Relaxed structures from a DFT study of gaseous AlCpMe2; name: (cyclopentadienyl)dimethylaluminium

They can include metastable forms and fragments. An ion may have rearranged or come apart. Learned potentials proposed many of the starting structures.

The neutral form of AlCpMe2 (1 Al, 7 C and 11 H atoms, singlet), relaxed in ωB97X-D3(BJ):
19
pbc="F F F"
Al 0.089 0.45 0.116
C -0.541 -1.707 0.753
C -1.456 -1.17 -0.203
C -0.753 -0.98 -1.42
C 0.607 -1.318 -1.196
C 0.724 -1.8 0.143
H -0.769 -1.937 1.794
H -2.518 -0.979 -0.04
H -1.162 -0.551 -2.334
H 1.411 -1.261 -1.931
H 1.648 -2.114 0.629
C 0.961 0.95 1.803
H 1.874 1.532 1.585
H 1.241 0.118 2.467
H 0.301 1.63 2.372
C -0.344 2.04 -0.962
H -1.427 2.106 -1.171
H -0.045 2.976 -0.461
H 0.16 2.015 -1.945

The cation of AlCpMe2 (1 Al, 7 C and 11 H atoms, charge +1, doublet), relaxed in ωB97X-D3(BJ):
19
pbc="F F F"
Al -0.1 -0.275 -0.139
C 0.163 1.383 1.203
C 1.121 1.473 0.141
C 0.403 1.618 -1.084
C -0.988 1.63 -0.781
C -1.139 1.469 0.626
H 0.389 1.275 2.265
H 2.206 1.447 0.249
H 0.845 1.703 -2.078
H -1.799 1.701 -1.506
H -2.084 1.426 1.17
C -0.911 -1.768 -1.095
H -0.161 -2.242 -1.747
H -1.295 -2.521 -0.391
H -1.738 -1.385 -1.711
C 1.194 -1.626 1.13
H 0.404 -1.982 1.803
H 1.962 -0.987 1.577
H 1.528 -2.338 0.367

The anion of AlCpMe2 (1 Al, 7 C and 11 H atoms, charge -1, doublet), relaxed in ωB97X-D3(BJ):
19
pbc="F F F"
Al 0.061 0.556 1.227
C -1.41 -1.563 0.075
C -1.539 -1.273 -1.276
C -0.235 -1.02 -1.813
C 0.698 -1.158 -0.791
C -0.013 -1.45 0.435
H -2.222 -1.777 0.776
H -2.48 -1.187 -1.826
H -0.018 -0.715 -2.841
H 1.78 -1.029 -0.876
H 0.44 -1.953 1.295
C 2.01 0.995 1.432
H 2.45 1.259 0.449
H 2.59 0.146 1.839
H 2.167 1.854 2.109
C -0.93 1.876 0.114
H -2.024 1.748 0.164
H -0.693 2.902 0.455
H -0.631 1.79 -0.947
